Relaxed structures from a DFT study of SiH3SiH2 adsorbed on Si-terminated C49-TiSi2(021) (axes a < c < b)

They can include metastable forms and reference structures, such as a clean host or a free molecule. Learned potentials proposed many of the starting structures, and made any amorphous part.

A slab (H5Si62Ti30), relaxed in rev-vdW-DF2 with the first 50 atoms held:
97
Lattice="11.7086 0 0 -1.6479 11.592 0 0 0 25" pbc="T T F"
Si 1.822 2.099 6
Si 10.859 4.418 6
Si 8.188 6.736 6
Si 5.517 9.055 6
Si 2.845 11.373 6
Si 8.806 2.053 6.371
Si 6.135 4.371 6.371
Si 3.464 6.689 6.371
Si 0.793 9.008 6.371
Si 9.83 11.326 6.371
Ti 7.108 0.096 7.026
Ti 4.437 2.414 7.026
Ti 1.766 4.732 7.026
Ti -0.906 7.051 7.026
Ti 8.132 9.369 7.026
Ti 11.299 2.226 7.299
Ti 8.627 4.544 7.299
Ti 5.956 6.863 7.299
Ti 3.285 9.181 7.299
Ti 0.614 11.499 7.299
Si 9.6 0.269 7.954
Si 6.929 2.587 7.954
Si 4.258 4.906 7.954
Si 1.586 7.224 7.954
Si -1.085 9.543 7.954
Si 4.876 0.222 8.325
Si 2.205 2.541 8.325
Si -0.466 4.859 8.325
Si 8.571 7.177 8.325
Si 5.9 9.496 8.325
Si 0.732 0.844 9.162
Si 9.77 3.162 9.162
Si 7.098 5.481 9.162
Si 4.427 7.799 9.162
Si 1.756 10.117 9.162
Si 7.717 0.797 9.533
Si 5.045 3.115 9.533
Si 2.374 5.434 9.533
Si -0.297 7.752 9.533
Si 8.74 10.07 9.533
Ti 3.347 1.158 10.188
Ti 0.676 3.477 10.188
Ti 9.713 5.795 10.188
Ti 7.042 8.114 10.188
Ti 4.371 10.432 10.188
Ti 10.209 0.97 10.46
Ti 7.538 3.289 10.46
Ti 4.866 5.607 10.46
Ti 2.195 7.926 10.46
Ti -0.476 10.244 10.46
Si 5.839 1.341 11.141
Si 3.172 3.656 11.133
Si 0.499 5.972 11.133
Si 9.537 8.293 11.138
Si 6.879 10.612 11.143
Si 1.142 1.32 11.502
Si 10.174 3.632 11.507
Si 7.502 5.938 11.503
Si 4.811 8.237 11.478
Si 2.154 10.588 11.497
Si 8.698 1.937 12.33
Si 6.037 4.221 12.333
Si 3.356 6.566 12.323
Si 0.68 8.892 12.312
Si 9.732 11.218 12.324
Si 3.925 1.835 12.822
Si 1.255 4.148 12.805
Si 10.291 6.46 12.813
Si 7.629 8.788 12.845
Si 4.969 11.096 12.792
Ti 11.269 2.178 13.326
Ti 8.571 4.496 13.337
Ti 5.914 6.786 13.32
Ti 3.202 9.12 13.297
Ti 0.564 11.45 13.323
Ti 3.791 4.381 13.614
Ti 1.118 6.686 13.607
Ti 10.153 9.008 13.613
Ti 7.519 11.354 13.649
Ti 6.472 2.012 13.697
Si 4.723 0.032 14.267
Si 5.647 9.241 14.266
Si 2.125 2.465 14.371
Si -0.533 4.768 14.372
Si 8.499 7.077 14.373
Si 8.968 2.248 14.625
Si 6.239 4.494 14.638
Si 3.551 6.805 14.638
Si 0.867 9.093 14.627
Si 9.97 11.44 14.631
H 6.268 2.326 15.535
H 7.563 11.249 15.602
Si 6.179 10.623 16.03
Si 6.556 0.995 16.389
H 5.299 0.795 17.177
H 7.532 1.709 17.306
H 6.63 9.935 17.285

A slab (H5Si62Ti30), relaxed in rev-vdW-DF2 with the first 50 atoms held:
97
Lattice="11.7086 0 0 -1.6479 11.592 0 0 0 25" pbc="T T F"
Si 1.822 2.099 6
Si 10.859 4.418 6
Si 8.188 6.736 6
Si 5.517 9.055 6
Si 2.845 11.373 6
Si 8.806 2.053 6.371
Si 6.135 4.371 6.371
Si 3.464 6.689 6.371
Si 0.793 9.008 6.371
Si 9.83 11.326 6.371
Ti 7.108 0.096 7.026
Ti 4.437 2.414 7.026
Ti 1.766 4.732 7.026
Ti -0.906 7.051 7.026
Ti 8.132 9.369 7.026
Ti 11.299 2.226 7.299
Ti 8.627 4.544 7.299
Ti 5.956 6.863 7.299
Ti 3.285 9.181 7.299
Ti 0.614 11.499 7.299
Si 9.6 0.269 7.954
Si 6.929 2.587 7.954
Si 4.258 4.906 7.954
Si 1.586 7.224 7.954
Si -1.085 9.543 7.954
Si 4.876 0.222 8.325
Si 2.205 2.541 8.325
Si -0.466 4.859 8.325
Si 8.571 7.177 8.325
Si 5.9 9.496 8.325
Si 0.732 0.844 9.162
Si 9.77 3.162 9.162
Si 7.098 5.481 9.162
Si 4.427 7.799 9.162
Si 1.756 10.117 9.162
Si 7.717 0.797 9.533
Si 5.045 3.115 9.533
Si 2.374 5.434 9.533
Si -0.297 7.752 9.533
Si 8.74 10.07 9.533
Ti 3.347 1.158 10.188
Ti 0.676 3.477 10.188
Ti 9.713 5.795 10.188
Ti 7.042 8.114 10.188
Ti 4.371 10.432 10.188
Ti 10.209 0.97 10.46
Ti 7.538 3.289 10.46
Ti 4.866 5.607 10.46
Ti 2.195 7.926 10.46
Ti -0.476 10.244 10.46
Si 3.172 3.659 11.134
Si 0.501 5.973 11.133
Si 9.537 8.292 11.133
Si 6.869 10.611 11.135
Si 5.849 1.342 11.153
Si 1.14 1.319 11.503
Si 10.178 3.638 11.51
Si 7.513 5.953 11.51
Si 4.84 8.271 11.505
Si 2.138 10.557 11.482
Si 8.706 1.943 12.326
Si 6.04 4.257 12.324
Si 3.369 6.569 12.318
Si 0.685 8.884 12.328
Si 9.724 11.215 12.318
Si 3.923 1.838 12.832
Si 1.249 4.145 12.81
Si 10.291 6.461 12.803
Si 7.622 8.776 12.808
Si 4.962 11.098 12.841
Ti 11.256 2.169 13.323
Ti 8.582 4.492 13.343
Ti 5.905 6.814 13.322
Ti 3.24 9.096 13.316
Ti 0.534 11.442 13.308
Ti 3.789 4.365 13.614
Ti 1.116 6.684 13.611
Ti 10.155 9.001 13.611
Ti 7.486 11.32 13.615
Ti 6.48 2.074 13.669
Si 3.001 11.565 14.253
Si 2.095 2.446 14.36
Si -0.553 4.772 14.368
Si 8.497 7.08 14.366
Si 5.833 9.375 14.37
Si 8.945 2.152 14.632
Si 6.219 4.528 14.628
Si 3.543 6.786 14.632
Si 0.883 9.114 14.643
Si 9.917 11.418 14.632
H 6.452 2.09 15.658
Si 5.499 0.958 16.166
H 6.442 0.039 16.876
H 3.97 3.508 17.348
H 2.655 1.456 17.546
Si 4.021 2.048 17.642
H 4.546 1.839 19.027

A slab (H5Si62Ti30), relaxed in rev-vdW-DF2 with the first 50 atoms held:
97
Lattice="11.7086 0 0 -1.6479 11.592 0 0 0 25" pbc="T T F"
Si 1.822 2.099 6
Si 10.859 4.418 6
Si 8.188 6.736 6
Si 5.517 9.055 6
Si 2.845 11.373 6
Si 8.806 2.053 6.371
Si 6.135 4.371 6.371
Si 3.464 6.689 6.371
Si 0.793 9.008 6.371
Si 9.83 11.326 6.371
Ti 7.108 0.096 7.026
Ti 4.437 2.414 7.026
Ti 1.766 4.732 7.026
Ti -0.906 7.051 7.026
Ti 8.132 9.369 7.026
Ti 11.299 2.226 7.299
Ti 8.627 4.544 7.299
Ti 5.956 6.863 7.299
Ti 3.285 9.181 7.299
Ti 0.614 11.499 7.299
Si 9.6 0.269 7.954
Si 6.929 2.587 7.954
Si 4.258 4.906 7.954
Si 1.586 7.224 7.954
Si -1.085 9.543 7.954
Si 4.876 0.222 8.325
Si 2.205 2.541 8.325
Si -0.466 4.859 8.325
Si 8.571 7.177 8.325
Si 5.9 9.496 8.325
Si 0.732 0.844 9.162
Si 9.77 3.162 9.162
Si 7.098 5.481 9.162
Si 4.427 7.799 9.162
Si 1.756 10.117 9.162
Si 7.717 0.797 9.533
Si 5.045 3.115 9.533
Si 2.374 5.434 9.533
Si -0.297 7.752 9.533
Si 8.74 10.07 9.533
Ti 3.347 1.158 10.188
Ti 0.676 3.477 10.188
Ti 9.713 5.795 10.188
Ti 7.042 8.114 10.188
Ti 4.371 10.432 10.188
Ti 10.209 0.97 10.46
Ti 7.538 3.289 10.46
Ti 4.866 5.607 10.46
Ti 2.195 7.926 10.46
Ti -0.476 10.244 10.46
Si 5.843 1.336 11.133
Si 3.176 3.656 11.133
Si 9.539 8.294 11.135
Si 6.867 10.609 11.133
Si 0.506 5.98 11.153
Si 1.145 1.314 11.503
Si 10.15 3.602 11.482
Si 7.508 5.956 11.505
Si 4.836 8.275 11.51
Si 2.169 10.589 11.51
Si 8.699 1.929 12.328
Si 6.029 4.26 12.318
Si 3.364 6.579 12.325
Si 0.698 8.892 12.326
Si 9.734 11.205 12.317
Si 3.928 1.82 12.809
Si 1.268 4.142 12.832
Si 10.288 6.474 12.841
Si 7.616 8.781 12.808
Si 4.948 11.098 12.803
Ti 11.253 2.138 13.308
Ti 8.549 4.487 13.316
Ti 5.914 6.805 13.322
Ti 3.239 9.129 13.343
Ti 0.563 11.449 13.323
Ti 6.46 2.045 13.611
Ti 3.788 4.365 13.614
Ti 10.154 9.004 13.615
Ti 7.482 11.321 13.611
Ti 1.14 6.707 13.669
Si 11.027 4.598 14.252
Si 4.803 0.124 14.367
Si 2.127 2.418 14.36
Si 8.46 7.094 14.37
Si 5.814 9.409 14.366
Si 8.899 2.157 14.643
Si 6.219 4.462 14.632
Si 3.607 6.794 14.628
Si 0.872 9.159 14.632
Si 9.909 11.425 14.632
H 1.158 6.682 15.66
Si 0.17 5.578 16.166
H -0.875 6.38 16.874
H 2.905 4.427 17.362
H 1.068 2.821 17.521
Si 1.45 4.258 17.639
H 1.153 4.729 19.028

A slab (H5Si62Ti30), relaxed in rev-vdW-DF2 with the first 50 atoms held:
97
Lattice="11.7086 0 0 -1.6479 11.592 0 0 0 25" pbc="T T F"
Si 1.822 2.099 6
Si 10.859 4.418 6
Si 8.188 6.736 6
Si 5.517 9.055 6
Si 2.845 11.373 6
Si 8.806 2.053 6.371
Si 6.135 4.371 6.371
Si 3.464 6.689 6.371
Si 0.793 9.008 6.371
Si 9.83 11.326 6.371
Ti 7.108 0.096 7.026
Ti 4.437 2.414 7.026
Ti 1.766 4.732 7.026
Ti -0.906 7.051 7.026
Ti 8.132 9.369 7.026
Ti 11.299 2.226 7.299
Ti 8.627 4.544 7.299
Ti 5.956 6.863 7.299
Ti 3.285 9.181 7.299
Ti 0.614 11.499 7.299
Si 9.6 0.269 7.954
Si 6.929 2.587 7.954
Si 4.258 4.906 7.954
Si 1.586 7.224 7.954
Si -1.085 9.543 7.954
Si 4.876 0.222 8.325
Si 2.205 2.541 8.325
Si -0.466 4.859 8.325
Si 8.571 7.177 8.325
Si 5.9 9.496 8.325
Si 0.732 0.844 9.162
Si 9.77 3.162 9.162
Si 7.098 5.481 9.162
Si 4.427 7.799 9.162
Si 1.756 10.117 9.162
Si 7.717 0.797 9.533
Si 5.045 3.115 9.533
Si 2.374 5.434 9.533
Si -0.297 7.752 9.533
Si 8.74 10.07 9.533
Ti 3.347 1.158 10.188
Ti 0.676 3.477 10.188
Ti 9.713 5.795 10.188
Ti 7.042 8.114 10.188
Ti 4.371 10.432 10.188
Ti 10.209 0.97 10.46
Ti 7.538 3.289 10.46
Ti 4.866 5.607 10.46
Ti 2.195 7.926 10.46
Ti -0.476 10.244 10.46
Si 5.846 1.338 11.135
Si 0.501 5.977 11.133
Si 9.538 8.291 11.133
Si 6.866 10.61 11.133
Si 3.178 3.661 11.153
Si 1.114 1.283 11.482
Si 10.177 3.637 11.503
Si 7.507 5.957 11.51
Si 4.841 8.271 11.51
Si 2.169 10.589 11.505
Si 8.7 1.941 12.317
Si 6.034 4.261 12.326
Si 3.369 6.575 12.325
Si 0.697 8.888 12.318
Si 9.723 11.202 12.328
Si 3.939 1.823 12.841
Si 1.251 4.157 12.832
Si 10.286 6.463 12.809
Si 7.62 8.779 12.803
Si 4.951 11.094 12.807
Ti 11.218 2.169 13.308
Ti 8.585 4.487 13.323
Ti 5.911 6.81 13.343
Ti 3.234 9.132 13.322
Ti 0.568 11.413 13.316
Ti 6.462 2.046 13.615
Ti 1.117 6.683 13.614
Ti 10.153 9.002 13.611
Ti 7.484 11.319 13.611
Ti 3.808 4.391 13.669
Si 1.977 2.29 14.251
Si 4.809 0.101 14.37
Si -0.576 4.765 14.36
Si 8.484 7.09 14.368
Si 5.825 9.399 14.366
Si 8.893 2.144 14.632
Si 6.274 4.47 14.632
Si 3.547 6.846 14.628
Si 0.871 9.103 14.632
Si 9.921 11.433 14.643
H 3.777 4.407 15.66
Si 2.829 3.269 16.166
H 3.775 2.349 16.87
H 1.299 5.807 17.368
H -0.029 3.759 17.52
Si 1.339 4.342 17.642
H 1.844 4.111 19.031

A slab (H5Si62Ti30), relaxed in rev-vdW-DF2 with the first 50 atoms held:
97
Lattice="11.7086 0 0 -1.6479 11.592 0 0 0 25" pbc="T T F"
Si 1.822 2.099 6
Si 10.859 4.418 6
Si 8.188 6.736 6
Si 5.517 9.055 6
Si 2.845 11.373 6
Si 8.806 2.053 6.371
Si 6.135 4.371 6.371
Si 3.464 6.689 6.371
Si 0.793 9.008 6.371
Si 9.83 11.326 6.371
Ti 7.108 0.096 7.026
Ti 4.437 2.414 7.026
Ti 1.766 4.732 7.026
Ti -0.906 7.051 7.026
Ti 8.132 9.369 7.026
Ti 11.299 2.226 7.299
Ti 8.627 4.544 7.299
Ti 5.956 6.863 7.299
Ti 3.285 9.181 7.299
Ti 0.614 11.499 7.299
Si 9.6 0.269 7.954
Si 6.929 2.587 7.954
Si 4.258 4.906 7.954
Si 1.586 7.224 7.954
Si -1.085 9.543 7.954
Si 4.876 0.222 8.325
Si 2.205 2.541 8.325
Si -0.466 4.859 8.325
Si 8.571 7.177 8.325
Si 5.9 9.496 8.325
Si 0.732 0.844 9.162
Si 9.77 3.162 9.162
Si 7.098 5.481 9.162
Si 4.427 7.799 9.162
Si 1.756 10.117 9.162
Si 7.717 0.797 9.533
Si 5.045 3.115 9.533
Si 2.374 5.434 9.533
Si -0.297 7.752 9.533
Si 8.74 10.07 9.533
Ti 3.347 1.158 10.188
Ti 0.676 3.477 10.188
Ti 9.713 5.795 10.188
Ti 7.042 8.114 10.188
Ti 4.371 10.432 10.188
Ti 10.209 0.97 10.46
Ti 7.538 3.289 10.46
Ti 4.866 5.607 10.46
Ti 2.195 7.926 10.46
Ti -0.476 10.244 10.46
Si 3.173 3.658 11.135
Si 0.501 5.972 11.133
Si 9.537 8.291 11.133
Si 6.871 10.611 11.133
Si 5.848 1.343 11.153
Si 1.141 1.319 11.505
Si 10.179 3.639 11.51
Si 7.512 5.952 11.51
Si 4.84 8.269 11.503
Si 2.136 10.557 11.482
Si 8.707 1.942 12.325
Si 6.041 4.256 12.326
Si 3.368 6.569 12.318
Si 0.685 8.884 12.328
Si 9.724 11.215 12.318
Si 3.922 1.838 12.841
Si 1.25 4.144 12.808
Si 10.29 6.461 12.803
Si 7.623 8.775 12.809
Si 4.962 11.098 12.833
Ti 11.257 2.169 13.322
Ti 8.582 4.492 13.343
Ti 5.905 6.813 13.322
Ti 3.239 9.094 13.308
Ti 0.535 11.443 13.316
Ti 3.788 4.367 13.615
Ti 1.116 6.684 13.611
Ti 10.155 9.001 13.611
Ti 7.483 11.32 13.614
Ti 6.483 2.07 13.669
Si 3.012 11.554 14.252
Si 2.094 2.458 14.37
Si -0.552 4.772 14.366
Si 8.497 7.079 14.368
Si 5.822 9.373 14.36
Si 8.95 2.156 14.628
Si 6.215 4.522 14.632
Si 3.542 6.788 14.632
Si 0.885 9.113 14.643
Si 9.914 11.417 14.632
H 6.494 2.049 15.661
Si 5.509 0.943 16.166
H 4.462 1.743 16.875
H 6.596 11.373 17.355
H 4.749 9.779 17.523
Si 5.141 11.214 17.639
H 6.499 0.096 19.028
